Relaxed structures from a DFT study of these cases:
- the reaction SiMe3(NHSiMe3) → hmds* + H* (by N-H scission, opening one of the surface's Si-O bonds; SiMe3(NHSiMe3) = hexamethyldisilazane) on methylated amorphous SiO2 (a model of SiOCH), with 2.8 Si-CH3 and 1.4 OH per nm²
- the reaction O-H* + SiMe3(NHSiMe3) → O-SiMe3* + SiMe3(NH2) (SiMe3(NHSiMe3) = hexamethyldisilazane) on methylated amorphous SiO2 (a model of SiOCH), with 2.8 Si-CH3 and 1.4 OH per nm²
- hexamethyldisilazane adsorbed on methylated amorphous SiO2 (a model of SiOCH), with 2.8 Si-CH3 and 1.4 OH per nm²

They can include metastable forms and reference structures, such as a clean host or a free molecule. Learned potentials proposed many of the starting structures, and made any amorphous part.

A slab (C10H39NO56Si31), relaxed in r2SCAN+rVV10 with the first 34 atoms held:
137
Lattice="12.0481 0 0 -0.1842 12.0409 0 0 0 32.5" pbc="T T F"
H 6.495 8.504 6
H 1.397 2.37 6.221
H 5.891 4.253 6.189
H 11.44 11.547 6.236
O 0.269 11.59 6.618
O 0.771 2.226 6.933
O 8.161 3.645 7.092
H 10.634 4.226 7.212
Si 6.606 3.958 7.436
Si 6.571 8.685 7.449
Si 0.771 0.764 7.654
O 7.192 10.182 7.744
H 2.94 4.14 7.884
Si 9.444 3.98 8.027
O 5.941 2.668 8.148
O 7.549 7.546 8.092
O 5.076 8.57 8.086
O 2.237 0.405 8.21
O 6.488 5.182 8.481
O 9.145 0.083 8.704
O 11.695 0.874 8.784
O 9.067 5.368 8.81
O 3.884 10.753 8.875
O 9.703 2.679 8.951
Si 7.654 6.183 8.968
Si 7.948 10.878 9
Si 3.326 0.06 9.346
Si 10.2 1.178 9.301
Si 4.285 9.267 9.312
O 8.806 9.659 9.647
O 2.968 8.441 9.835
O 6.863 11.426 10.101
O 5.329 9.28 10.562
O 2.308 11.819 10.685
Si 3.013 4.298 9.328
O 3.017 5.894 9.458
O 4.474 1.163 9.663
Si 5.365 2.515 9.669
O 4.379 3.743 9.99
O 1.796 3.605 10.147
O 7.313 6.463 10.518
Si 2.852 7.02 10.572
O 6.537 2.635 10.804
O 10.323 1.088 10.904
Si 9.196 9.491 11.217
O 1.409 6.783 11.277
O 11.727 3.256 11.546
O 10.665 10.054 11.503
O 4.139 7.026 11.575
Si 1.297 3.314 11.663
O 9.024 7.974 11.72
Si 7.084 11.472 11.715
Si 10.464 2.329 11.935
O 9.039 3.156 11.874
Si 4.976 8.392 11.913
Si 7.574 2.419 12.035
Si 7.684 7.091 11.953
Si 2.002 0.295 12.128
O 7.923 0.852 12.057
O 8.162 10.351 12.1
O 1.973 1.928 12.202
O 0.314 11.838 12.344
O 6.413 7.959 12.516
O 1.693 4.571 12.64
Si 1.164 6.117 12.742
O 5.853 11.273 12.746
Si 11.422 10.625 12.811
O 3.985 9.233 12.872
O 8.018 5.969 13.039
O 2.736 11.604 13.248
O 0.257 9.362 13.302
O 10.757 1.818 13.423
O 11.706 6.122 13.351
O 7.051 2.771 13.529
O 1.939 7.179 13.719
H 9.214 3.88 13.751
Si 3.36 10.272 13.943
O 10.426 11.262 13.935
Si 1.132 8.472 14.333
Si 5.954 11.264 14.412
Si 10.312 0.73 14.545
O 9.162 4.271 14.633
Si 8.51 5.77 14.581
H 7.05 9.135 14.726
H 8.266 10.406 14.73
O 8.742 1.021 14.802
O 6.192 0.748 14.926
Si 7.358 1.879 14.901
Si 11.318 6.456 14.937
O 2.258 9.504 14.874
H 3.258 1.385 15.008
O 9.73 6.792 14.968
O 4.517 10.723 14.95
H 1.704 2.236 15.077
C 7.262 10.152 15.06
H 6.229 5.501 15.428
O 0.085 7.828 15.384
C 2.621 2.017 15.63
C 7.111 6.067 15.733
H 6.852 7.127 15.717
H 3.152 2.963 15.774
H 11.439 4.136 15.759
O 11.09 0.984 15.914
H 0.909 5.015 16.014
C 11.867 5.096 16.046
H 11.904 0.498 16.221
H 7.236 10.169 16.152
H 1.487 11.3 16.214
C 7.215 2.78 16.493
H 6.312 3.39 16.529
H 10.849 9.692 16.538
H 8.079 3.4 16.708
H 7.358 5.803 16.761
N 1.085 11.838 16.982
H 11.587 5.305 17.081
Si 2.247 1.234 17.281
H 7.127 2.018 17.271
H 4.437 0.111 17.509
H 1.738 8.739 17.471
C 10.788 10.123 17.539
H 10.072 10.947 17.51
H 0.255 2.56 17.911
C 3.853 0.793 18.132
H 10.389 9.348 18.201
Si 0.398 10.718 18.158
H 4.46 1.685 18.309
C 1.266 2.445 18.309
H 1.752 3.423 18.262
C 1.562 9.278 18.403
H 2.531 9.617 18.778
H 3.685 0.309 19.098
H 1.153 8.565 19.124
H 1.195 2.164 19.359
H 11.685 0.389 19.699
C 0.141 11.588 19.79
H 1.072 11.951 20.23
H 11.75 10.878 20.496

A slab (C10H39NO56Si31), relaxed in r2SCAN+rVV10 with the first 34 atoms held:
137
Lattice="12.0481 0 0 -0.1842 12.0409 0 0 0 32.5" pbc="T T F"
H 6.495 8.504 6
H 1.397 2.37 6.221
H 5.891 4.253 6.189
H 11.44 11.547 6.236
O 0.269 11.59 6.618
O 0.771 2.226 6.933
O 8.161 3.645 7.092
H 10.634 4.226 7.212
Si 6.606 3.958 7.436
Si 6.571 8.685 7.449
Si 0.771 0.764 7.654
O 7.192 10.182 7.744
H 2.94 4.14 7.884
Si 9.444 3.98 8.027
O 5.941 2.668 8.148
O 7.549 7.546 8.092
O 5.076 8.57 8.086
O 2.237 0.405 8.21
O 6.488 5.182 8.481
O 9.145 0.083 8.704
O 11.695 0.874 8.784
O 9.067 5.368 8.81
O 3.884 10.753 8.875
O 9.703 2.679 8.951
Si 7.654 6.183 8.968
Si 7.948 10.878 9
Si 3.326 0.06 9.346
Si 10.2 1.178 9.301
Si 4.285 9.267 9.312
O 8.806 9.659 9.647
O 2.968 8.441 9.835
O 6.863 11.426 10.101
O 5.329 9.28 10.562
O 2.308 11.819 10.685
Si 3.013 4.298 9.329
O 3.016 5.893 9.462
O 4.474 1.163 9.663
Si 5.366 2.516 9.669
O 4.379 3.743 9.991
O 1.796 3.603 10.146
O 7.309 6.465 10.517
Si 2.851 7.021 10.575
O 6.539 2.638 10.803
O 10.323 1.086 10.903
Si 9.196 9.489 11.218
O 1.409 6.785 11.282
O 11.729 3.255 11.548
O 10.667 10.046 11.504
O 4.137 7.03 11.579
Si 1.3 3.313 11.664
O 9.02 7.974 11.721
Si 7.085 11.472 11.715
Si 10.469 2.325 11.937
O 9.044 3.154 11.878
Si 4.972 8.396 11.916
Si 7.576 2.419 12.034
Si 7.678 7.093 11.952
Si 2.001 0.294 12.127
O 7.923 0.853 12.053
O 8.165 10.354 12.101
O 1.974 1.927 12.202
O 0.312 11.838 12.336
O 6.41 7.963 12.518
O 1.698 4.571 12.641
Si 1.166 6.116 12.747
O 5.854 11.275 12.745
Si 11.431 10.617 12.807
O 3.981 9.239 12.876
O 8.007 5.966 13.036
O 0.276 9.359 13.29
O 2.73 11.605 13.253
O 10.767 1.808 13.421
O 11.708 6.114 13.354
O 7.055 2.77 13.529
H 9.218 3.884 13.732
O 1.941 7.174 13.727
O 10.437 11.249 13.937
Si 3.353 10.274 13.952
Si 1.136 8.472 14.337
Si 5.953 11.266 14.411
Si 10.316 0.717 14.538
O 9.169 4.271 14.617
Si 8.508 5.765 14.574
H 7.036 9.131 14.738
H 8.261 10.393 14.723
O 8.744 1 14.785
O 6.194 0.75 14.927
H 3.051 1.446 14.908
Si 7.367 1.871 14.896
Si 11.311 6.459 14.935
O 2.258 9.503 14.888
O 9.723 6.795 14.959
O 4.516 10.729 14.951
H 1.554 2.361 15.148
C 7.258 10.149 15.062
H 6.23 5.487 15.428
O 0.077 7.831 15.375
C 2.527 2.122 15.586
H 3.11 3.047 15.627
C 7.113 6.051 15.733
H 6.854 7.112 15.726
H 11.39 4.156 15.813
O 11.07 0.975 15.919
H 0.888 5.001 16.013
C 11.849 5.112 16.064
H 7.237 10.176 16.154
H 11.917 0.576 16.253
C 7.259 2.769 16.491
H 6.364 3.389 16.547
H 1.447 11.316 16.614
H 8.134 3.382 16.688
H 7.368 5.778 16.757
H 11.596 5.36 17.098
H 10.685 10.097 17.073
N 1.248 0.011 17.206
H 4.468 0.099 17.228
Si 2.353 1.383 17.289
H 7.182 2.006 17.27
H -0.004 9.073 17.524
C 4.034 0.843 17.9
H 4.722 1.692 17.936
C 11.354 9.833 17.896
H 0.608 2.919 18.167
H 10.575 0.936 18.436
C 1.63 2.655 18.447
H 2.234 3.565 18.395
Si 0.19 11.332 18.561
H 10.748 9.371 18.681
H 3.982 0.411 18.902
C 11.167 0.495 19.239
H 1.627 2.326 19.488
H 2.126 10.132 19.56
H 11.613 1.302 19.82
C 1.361 10.82 19.928
H 10.303 11.994 19.902
H 1.871 11.681 20.368
H 0.819 10.317 20.733

A slab (C10H39NO56Si31), relaxed in r2SCAN+rVV10 with the first 34 atoms held:
137
Lattice="12.0481 0 0 -0.1842 12.0409 0 0 0 32.5" pbc="T T F"
H 6.495 8.504 6
H 1.397 2.37 6.221
H 5.891 4.253 6.189
H 11.44 11.547 6.236
O 0.269 11.59 6.618
O 0.771 2.226 6.933
O 8.161 3.645 7.092
H 10.634 4.226 7.212
Si 6.606 3.958 7.436
Si 6.571 8.685 7.449
Si 0.771 0.764 7.654
O 7.192 10.182 7.744
H 2.94 4.14 7.884
Si 9.444 3.98 8.027
O 5.941 2.668 8.148
O 7.549 7.546 8.092
O 5.076 8.57 8.086
O 2.237 0.405 8.21
O 6.488 5.182 8.481
O 9.145 0.083 8.704
O 11.695 0.874 8.784
O 9.067 5.368 8.81
O 3.884 10.753 8.875
O 9.703 2.679 8.951
Si 7.654 6.183 8.968
Si 7.948 10.878 9
Si 3.326 0.06 9.346
Si 10.2 1.178 9.301
Si 4.285 9.267 9.312
O 8.806 9.659 9.647
O 2.968 8.441 9.835
O 6.863 11.426 10.101
O 5.329 9.28 10.562
O 2.308 11.819 10.685
Si 3.012 4.3 9.334
O 2.991 5.892 9.497
O 4.473 1.166 9.665
Si 5.37 2.517 9.675
O 4.382 3.748 9.989
O 1.798 3.592 10.148
O 7.289 6.472 10.51
Si 2.839 7.033 10.6
O 6.534 2.638 10.824
O 10.342 1.08 10.9
Si 9.204 9.471 11.21
O 1.405 6.82 11.332
O 10.694 9.996 11.456
O 11.729 3.258 11.558
O 4.124 7.047 11.604
Si 1.297 3.318 11.664
O 9.007 7.958 11.719
Si 7.106 11.468 11.714
Si 10.478 2.315 11.936
O 9.063 3.155 11.858
Si 7.651 7.099 11.948
Si 4.961 8.418 11.924
O 7.964 0.846 12.015
Si 7.604 2.406 12.029
Si 2.004 0.302 12.126
O 8.187 10.35 12.096
O 1.967 1.935 12.215
O 0.316 11.83 12.307
O 6.401 7.989 12.52
O 1.679 4.581 12.64
Si 11.469 10.573 12.748
Si 1.155 6.127 12.786
O 5.887 11.297 12.764
O 3.975 9.279 12.869
O 7.932 5.959 13.031
O 0.357 9.338 13.205
O 2.732 11.645 13.27
O 10.771 1.775 13.419
O 11.704 6.12 13.403
O 7.157 2.717 13.554
H 9.215 3.949 13.706
H 3.699 4.01 13.739
O 1.944 7.151 13.796
O 10.451 11.174 13.868
H 4.326 2.387 14.036
Si 3.353 10.307 13.962
Si 1.15 8.493 14.34
Si 5.973 11.257 14.432
Si 10.338 0.627 14.484
C 4.243 3.391 14.456
H 5.249 3.801 14.535
O 9.207 4.346 14.587
Si 8.484 5.812 14.558
H 8.249 10.288 14.707
O 8.771 0.85 14.76
H 6.966 9.085 14.752
Si 7.454 1.807 14.913
Si 11.244 6.558 14.946
O 9.661 6.908 14.868
O 2.269 9.518 14.885
O 6.24 0.733 14.98
H 1.119 2.95 14.988
O 4.523 10.749 14.956
C 7.243 10.093 15.065
O 0.021 7.932 15.349
H 1.922 1.471 15.567
H 6.239 5.515 15.564
C 1.697 2.517 15.807
H 3.162 5.695 15.798
C 7.148 6.074 15.79
H 6.89 7.135 15.813
O 11.121 0.816 15.878
H 11.995 1.22 15.872
H 11.217 4.33 15.994
Si 3.342 3.388 16.082
C 11.654 5.301 16.218
H 7.243 10.125 16.158
H 0.689 5.193 16.319
C 7.519 2.733 16.492
H 8.499 3.18 16.643
H 6.763 3.513 16.554
N 3.178 5.041 16.573
H 1.101 2.56 16.724
H 7.481 5.8 16.793
H 4.546 1.45 16.999
H 11.268 5.642 17.183
H 3.084 8.102 17.184
H 7.329 2.017 17.294
C 4.175 2.386 17.424
H 1.452 7.529 17.533
H 5.018 2.897 17.889
C 2.481 7.534 17.899
Si 3.152 5.808 18.132
H 3.464 2.128 18.212
H 5.518 6.541 18.25
H 2.496 8.087 18.842
H 1.051 4.724 18.904
C 4.864 5.937 18.882
H 5.333 4.959 19.008
C 2.065 4.828 19.296
H 2.46 3.825 19.476
H 4.822 6.411 19.866
H 1.999 5.326 20.267

A slab (C10H39NO56Si31), relaxed in r2SCAN+rVV10 with the first 34 atoms held:
137
Lattice="12.0481 0 0 -0.1842 12.0409 0 0 0 32.5" pbc="T T F"
H 6.495 8.504 6
H 1.397 2.37 6.221
H 5.891 4.253 6.189
H 11.44 11.547 6.236
O 0.269 11.59 6.618
O 0.771 2.226 6.933
O 8.161 3.645 7.092
H 10.634 4.226 7.212
Si 6.606 3.958 7.436
Si 6.571 8.685 7.449
Si 0.771 0.764 7.654
O 7.192 10.182 7.744
H 2.94 4.14 7.884
Si 9.444 3.98 8.027
O 5.941 2.668 8.148
O 7.549 7.546 8.092
O 5.076 8.57 8.086
O 2.237 0.405 8.21
O 6.488 5.182 8.481
O 9.145 0.083 8.704
O 11.695 0.874 8.784
O 9.067 5.368 8.81
O 3.884 10.753 8.875
O 9.703 2.679 8.951
Si 7.654 6.183 8.968
Si 7.948 10.878 9
Si 3.326 0.06 9.346
Si 10.2 1.178 9.301
Si 4.285 9.267 9.312
O 8.806 9.659 9.647
O 2.968 8.441 9.835
O 6.863 11.426 10.101
O 5.329 9.28 10.562
O 2.308 11.819 10.685
Si 3.016 4.3 9.33
O 3.019 5.896 9.463
O 4.474 1.163 9.663
Si 5.367 2.515 9.67
O 4.382 3.744 9.991
O 1.801 3.606 10.152
O 7.308 6.468 10.514
Si 2.854 7.022 10.579
O 6.54 2.633 10.805
O 10.332 1.091 10.904
Si 9.203 9.488 11.214
O 1.415 6.78 11.293
O 10.675 10.047 11.486
O 11.735 3.261 11.558
O 4.141 7.03 11.58
Si 1.308 3.316 11.67
O 9.025 7.972 11.718
Si 7.09 11.47 11.716
Si 10.474 2.33 11.936
O 9.047 3.154 11.88
Si 7.681 7.095 11.949
Si 4.975 8.398 11.918
Si 7.579 2.416 12.035
Si 2.013 0.292 12.133
O 7.935 0.851 12.054
O 8.171 10.353 12.098
O 1.978 1.926 12.206
O 0.327 11.829 12.357
O 6.416 7.966 12.517
O 1.709 4.568 12.653
O 5.863 11.278 12.749
Si 1.174 6.116 12.762
Si 11.43 10.608 12.798
O 3.989 9.237 12.88
O 8.005 5.962 13.026
O 2.762 11.609 13.239
O 0.254 9.343 13.296
O 10.769 1.81 13.425
O 11.72 6.106 13.375
O 7.058 2.765 13.531
H 9.216 3.896 13.724
O 1.944 7.18 13.737
O 10.411 11.25 13.903
Si 3.361 10.277 13.956
Si 1.135 8.478 14.35
Si 5.957 11.263 14.417
Si 10.295 0.706 14.514
O 9.176 4.281 14.609
Si 8.514 5.776 14.564
H 7.039 9.133 14.74
H 8.269 10.389 14.717
O 8.743 1.006 14.81
O 6.195 0.75 14.932
H 3.09 1.773 14.907
Si 7.36 1.878 14.907
Si 11.309 6.471 14.95
O 9.721 6.817 14.935
O 2.253 9.516 14.874
O 4.526 10.72 14.957
H 1.415 2.275 15.127
C 7.266 10.151 15.062
O 0.08 7.838 15.396
H 6.283 5.401 15.506
H 1.975 0.656 15.648
C 2.237 1.719 15.589
H 6.781 7.091 15.642
C 7.125 6.058 15.729
H 11.388 4.162 15.779
O 11.065 0.909 15.919
H 12.024 0.881 15.934
H 3.467 4.213 16.05
C 11.788 5.123 16.102
H 4.123 6.762 16.071
H 0.828 5.044 16.187
H 7.251 10.178 16.154
C 7.231 2.783 16.495
H 6.276 3.302 16.584
H 8.046 3.481 16.661
H 2.539 7.182 16.719
H 7.426 5.9 16.765
N 3.207 4.031 17.013
C 3.56 6.906 16.996
H 11.399 5.332 17.102
H 4.848 1.165 17.248
H 7.258 2.026 17.284
Si 2.696 2.394 17.273
H 3.998 7.759 17.519
C 4.049 1.312 17.978
H 0.406 2.964 18.073
Si 3.532 5.374 18.067
H 3.657 0.325 18.239
H 5.993 5.02 18.305
C 1.219 2.32 18.415
H 0.835 1.297 18.464
H 4.488 1.745 18.881
H 1.198 5.613 18.902
C 5.151 5.156 18.985
H 1.474 2.612 19.435
C 2.189 5.553 19.355
H 5.109 4.276 19.633
H 5.368 6.021 19.619
H 2.352 6.473 19.922
H 2.183 4.73 20.071

A slab (C10H39NO56Si31), relaxed in r2SCAN+rVV10 with the first 34 atoms held:
137
Lattice="12.0481 0 0 -0.1842 12.0409 0 0 0 32.5" pbc="T T F"
H 6.495 8.504 6
H 1.397 2.37 6.221
H 5.891 4.253 6.189
H 11.44 11.547 6.236
O 0.269 11.59 6.618
O 0.771 2.226 6.933
O 8.161 3.645 7.092
H 10.634 4.226 7.212
Si 6.606 3.958 7.436
Si 6.571 8.685 7.449
Si 0.771 0.764 7.654
O 7.192 10.182 7.744
H 2.94 4.14 7.884
Si 9.444 3.98 8.027
O 5.941 2.668 8.148
O 7.549 7.546 8.092
O 5.076 8.57 8.086
O 2.237 0.405 8.21
O 6.488 5.182 8.481
O 9.145 0.083 8.704
O 11.695 0.874 8.784
O 9.067 5.368 8.81
O 3.884 10.753 8.875
O 9.703 2.679 8.951
Si 7.654 6.183 8.968
Si 7.948 10.878 9
Si 3.326 0.06 9.346
Si 10.2 1.178 9.301
Si 4.285 9.267 9.312
O 8.806 9.659 9.647
O 2.968 8.441 9.835
O 6.863 11.426 10.101
O 5.329 9.28 10.562
O 2.308 11.819 10.685
Si 3.012 4.297 9.332
O 3.007 5.892 9.469
O 4.473 1.163 9.662
Si 5.366 2.515 9.669
O 4.382 3.745 9.99
O 1.799 3.597 10.153
O 7.308 6.463 10.517
Si 2.848 7.023 10.581
O 6.538 2.627 10.805
O 10.328 1.09 10.903
Si 9.201 9.482 11.214
O 1.409 6.792 11.295
O 10.677 10.032 11.488
O 11.73 3.259 11.556
O 4.136 7.03 11.58
Si 1.302 3.315 11.672
O 9.02 7.969 11.72
Si 7.096 11.473 11.712
Si 10.467 2.331 11.935
O 9.041 3.157 11.878
Si 4.97 8.398 11.916
Si 7.578 2.413 12.035
Si 7.676 7.091 11.953
Si 2.005 0.294 12.131
O 7.943 0.85 12.054
O 8.174 10.353 12.098
O 1.971 1.927 12.215
O 0.315 11.833 12.338
O 6.41 7.965 12.515
O 1.696 4.574 12.646
O 5.864 11.286 12.741
Si 1.164 6.12 12.759
Si 11.436 10.604 12.791
O 3.98 9.247 12.868
O 8.003 5.967 13.039
O 0.277 9.354 13.293
O 2.735 11.613 13.258
O 10.756 1.807 13.422
O 11.707 6.12 13.368
O 7.052 2.75 13.531
H 9.214 3.901 13.743
O 1.938 7.172 13.745
O 10.418 11.237 13.905
Si 3.355 10.277 13.955
Si 1.138 8.475 14.353
Si 5.968 11.249 14.403
Si 10.305 0.697 14.511
O 9.149 4.276 14.631
Si 8.499 5.778 14.583
H 7.057 9.115 14.658
H 8.278 10.377 14.718
O 8.758 1.017 14.827
Si 7.367 1.878 14.913
Si 11.307 6.474 14.948
O 2.265 9.503 14.885
O 4.532 10.721 14.941
O 6.217 0.726 14.953
O 9.717 6.805 14.959
C 7.27 10.118 15.03
H 2.903 1.395 15.109
H 6.213 5.535 15.433
O 0.067 7.85 15.389
C 7.105 6.083 15.737
H 6.864 7.149 15.731
H 1.609 2.408 15.762
H 3.284 2.954 15.836
H 11.414 4.164 15.792
O 11.121 0.9 15.888
C 2.638 2.075 15.923
H 11.885 0.356 16.09
H 0.882 5.046 16.067
C 11.84 5.126 16.078
H 7.233 10.092 16.122
C 7.209 2.806 16.482
H 6.32 3.438 16.48
H 8.083 3.414 16.699
H 4.933 0.693 16.788
H 7.352 5.809 16.763
H 1.374 11.259 16.887
H 11.54 5.347 17.104
H 7.078 2.073 17.28
H 5.013 9.521 17.269
Si 2.835 1.251 17.59
N 4.445 0.624 17.676
H 7.253 11.731 17.804
C 1.384 11.912 17.768
H 0.564 0.266 17.948
H 3.527 9.554 18.2
C 4.602 9.742 18.256
H 1.617 11.269 18.62
H 1.51 2.927 18.841
Si 4.955 11.511 18.762
C 6.812 11.754 18.805
C 2.51 2.496 18.946
H 3.235 3.312 18.907
H 5.03 9.031 18.969
H 7.26 0.672 19.258
H 7.296 10.968 19.39
H 2.573 2.045 19.938
H 3.171 11.662 20.506
C 4.254 11.798 20.472
H 4.659 0.765 20.829
H 4.69 11.089 21.181

A slab (C10H39NO56Si31), relaxed in r2SCAN+rVV10 with the first 34 atoms held:
137
Lattice="12.0481 0 0 -0.1842 12.0409 0 0 0 32.5" pbc="T T F"
H 6.495 8.504 6
H 1.397 2.37 6.221
H 5.891 4.253 6.189
H 11.44 11.547 6.236
O 0.269 11.59 6.618
O 0.771 2.226 6.933
O 8.161 3.645 7.092
H 10.634 4.226 7.212
Si 6.606 3.958 7.436
Si 6.571 8.685 7.449
Si 0.771 0.764 7.654
O 7.192 10.182 7.744
H 2.94 4.14 7.884
Si 9.444 3.98 8.027
O 5.941 2.668 8.148
O 7.549 7.546 8.092
O 5.076 8.57 8.086
O 2.237 0.405 8.21
O 6.488 5.182 8.481
O 9.145 0.083 8.704
O 11.695 0.874 8.784
O 9.067 5.368 8.81
O 3.884 10.753 8.875
O 9.703 2.679 8.951
Si 7.654 6.183 8.968
Si 7.948 10.878 9
Si 3.326 0.06 9.346
Si 10.2 1.178 9.301
Si 4.285 9.267 9.312
O 8.806 9.659 9.647
O 2.968 8.441 9.835
O 6.863 11.426 10.101
O 5.329 9.28 10.562
O 2.308 11.819 10.685
Si 3.013 4.297 9.332
O 3.008 5.892 9.468
O 4.473 1.163 9.662
Si 5.366 2.515 9.669
O 4.383 3.745 9.99
O 1.8 3.598 10.154
O 7.308 6.462 10.516
Si 2.847 7.023 10.58
O 6.538 2.624 10.806
O 10.327 1.09 10.904
Si 9.2 9.483 11.214
O 1.407 6.791 11.293
O 10.675 10.035 11.488
O 11.729 3.259 11.553
O 4.135 7.029 11.58
Si 1.301 3.316 11.672
O 9.02 7.969 11.719
Si 7.096 11.472 11.712
Si 10.467 2.332 11.935
O 9.04 3.156 11.879
Si 4.97 8.396 11.915
Si 7.577 2.411 12.036
Si 7.677 7.089 11.952
Si 2.004 0.295 12.13
O 7.944 0.848 12.058
O 8.171 10.35 12.099
O 1.97 1.928 12.215
O 0.314 11.835 12.339
O 6.409 7.961 12.514
O 1.692 4.575 12.647
O 5.862 11.286 12.739
Si 1.161 6.121 12.758
Si 11.432 10.608 12.792
O 3.98 9.246 12.867
O 8.008 5.965 13.036
O 0.273 9.358 13.296
O 2.735 11.613 13.257
O 10.757 1.811 13.422
O 11.703 6.122 13.366
O 7.049 2.748 13.531
O 1.934 7.174 13.743
H 9.21 3.897 13.752
O 10.414 11.243 13.905
Si 3.354 10.276 13.952
Si 1.135 8.477 14.352
Si 5.969 11.245 14.401
Si 10.305 0.703 14.514
O 9.142 4.276 14.638
Si 8.497 5.779 14.582
H 7.101 9.123 14.58
O 8.762 1.03 14.839
H 8.283 10.408 14.785
Si 7.364 1.88 14.915
Si 11.306 6.475 14.948
O 2.264 9.503 14.883
O 4.532 10.72 14.938
O 6.222 0.72 14.953
O 9.716 6.803 14.963
C 7.267 10.106 15.024
H 2.835 1.364 15.136
H 6.21 5.527 15.417
O 0.066 7.85 15.39
C 7.092 6.091 15.722
H 6.839 7.153 15.691
H 1.54 2.361 15.816
H 11.397 4.169 15.806
O 11.122 0.897 15.893
H 3.209 2.926 15.859
C 2.576 2.039 15.957
H 0.885 5.028 16.035
H 11.917 0.387 16.062
C 11.844 5.125 16.074
H 7.171 10.012 16.109
C 7.183 2.814 16.479
H 6.285 3.433 16.463
H 8.045 3.436 16.701
H 4.902 0.682 16.776
H 7.329 5.839 16.756
H 1.382 11.189 16.964
H 11.576 5.359 17.106
H 4.869 9.506 17.206
H 7.054 2.085 17.281
Si 2.813 1.215 17.619
N 4.429 0.598 17.67
H 7.216 11.757 17.662
C 1.378 11.868 17.825
H 0.55 0.209 17.986
C 4.574 9.709 18.238
H 3.501 9.511 18.306
H 1.615 11.254 18.698
Si 4.971 11.475 18.725
C 6.831 11.701 18.684
H 1.511 2.889 18.899
H 3.237 3.276 18.928
H 5.087 8.993 18.886
C 2.513 2.459 18.982
H 7.314 0.578 19.196
H 7.34 10.868 19.177
H 2.597 2.007 19.973
H 3.268 11.624 20.547
C 4.348 11.766 20.464
H 4.765 0.735 20.808
H 4.817 11.061 21.154

A slab (C4H20O56Si29), relaxed in r2SCAN+rVV10 with the first 34 atoms held:
109
Lattice="12.0481 0 0 -0.1842 12.0409 0 0 0 32.5" pbc="T T F"
H 6.495 8.504 6
H 1.397 2.37 6.221
H 5.891 4.253 6.189
H 11.44 11.547 6.236
O 0.269 11.59 6.618
O 0.771 2.226 6.933
O 8.161 3.645 7.092
H 10.634 4.226 7.212
Si 6.606 3.958 7.436
Si 6.571 8.685 7.449
Si 0.771 0.764 7.654
O 7.192 10.182 7.744
H 2.94 4.14 7.884
Si 9.444 3.98 8.027
O 5.941 2.668 8.148
O 7.549 7.546 8.092
O 5.076 8.57 8.086
O 2.237 0.405 8.21
O 6.488 5.182 8.481
O 9.145 0.083 8.704
O 11.695 0.874 8.784
O 9.067 5.368 8.81
O 3.884 10.753 8.875
O 9.703 2.679 8.951
Si 7.654 6.183 8.968
Si 7.948 10.878 9
Si 3.326 0.06 9.346
Si 10.2 1.178 9.301
Si 4.285 9.267 9.312
O 8.806 9.659 9.647
O 2.968 8.441 9.835
O 6.863 11.426 10.101
O 5.329 9.28 10.562
O 2.308 11.819 10.685
Si 3.015 4.297 9.331
O 3.012 5.892 9.468
O 4.473 1.163 9.662
Si 5.367 2.514 9.669
O 4.383 3.744 9.991
O 1.801 3.598 10.151
O 7.308 6.464 10.517
Si 2.85 7.023 10.579
O 6.539 2.626 10.805
O 10.325 1.086 10.904
Si 9.201 9.483 11.212
O 1.408 6.792 11.289
O 11.728 3.257 11.547
O 10.679 10.034 11.477
O 4.135 7.032 11.583
Si 1.299 3.315 11.668
O 9.02 7.97 11.72
Si 7.091 11.467 11.715
Si 10.467 2.329 11.932
O 9.041 3.152 11.876
Si 4.969 8.4 11.918
Si 7.576 2.413 12.036
Si 7.676 7.092 11.953
Si 2.008 0.295 12.132
O 7.93 0.847 12.065
O 8.178 10.354 12.098
O 1.968 1.929 12.216
O 0.319 11.831 12.34
O 6.409 7.965 12.517
O 1.688 4.574 12.644
O 5.86 11.264 12.742
Si 1.158 6.121 12.752
Si 11.434 10.604 12.783
O 3.973 9.247 12.866
O 8.006 5.966 13.037
O 0.268 9.351 13.288
O 2.738 11.619 13.263
O 10.764 1.808 13.42
O 11.699 6.126 13.357
O 7.06 2.763 13.532
O 1.933 7.173 13.738
H 9.207 3.889 13.752
O 10.414 11.238 13.894
Si 3.355 10.279 13.955
Si 1.133 8.475 14.346
Si 5.963 11.248 14.408
Si 10.306 0.697 14.506
O 9.148 4.274 14.637
Si 8.498 5.774 14.581
H 7.084 9.125 14.674
O 8.767 1.03 14.834
H 8.279 10.409 14.751
O 6.218 0.73 14.922
Si 7.364 1.875 14.906
Si 11.305 6.475 14.94
O 2.257 9.506 14.878
O 4.53 10.71 14.949
O 9.715 6.801 14.963
C 7.272 10.132 15.048
H 6.214 5.514 15.42
O 0.064 7.85 15.385
C 7.097 6.075 15.727
H 6.843 7.137 15.708
H 11.406 4.164 15.778
O 11.128 0.875 15.888
H 11.933 0.371 16.014
H 0.888 5.029 16.017
C 11.847 5.12 16.056
H 7.217 10.11 16.139
C 7.203 2.783 16.489
H 6.305 3.4 16.501
H 8.067 3.402 16.713
H 7.339 5.812 16.757
H 11.575 5.34 17.091
H 7.095 2.031 17.274
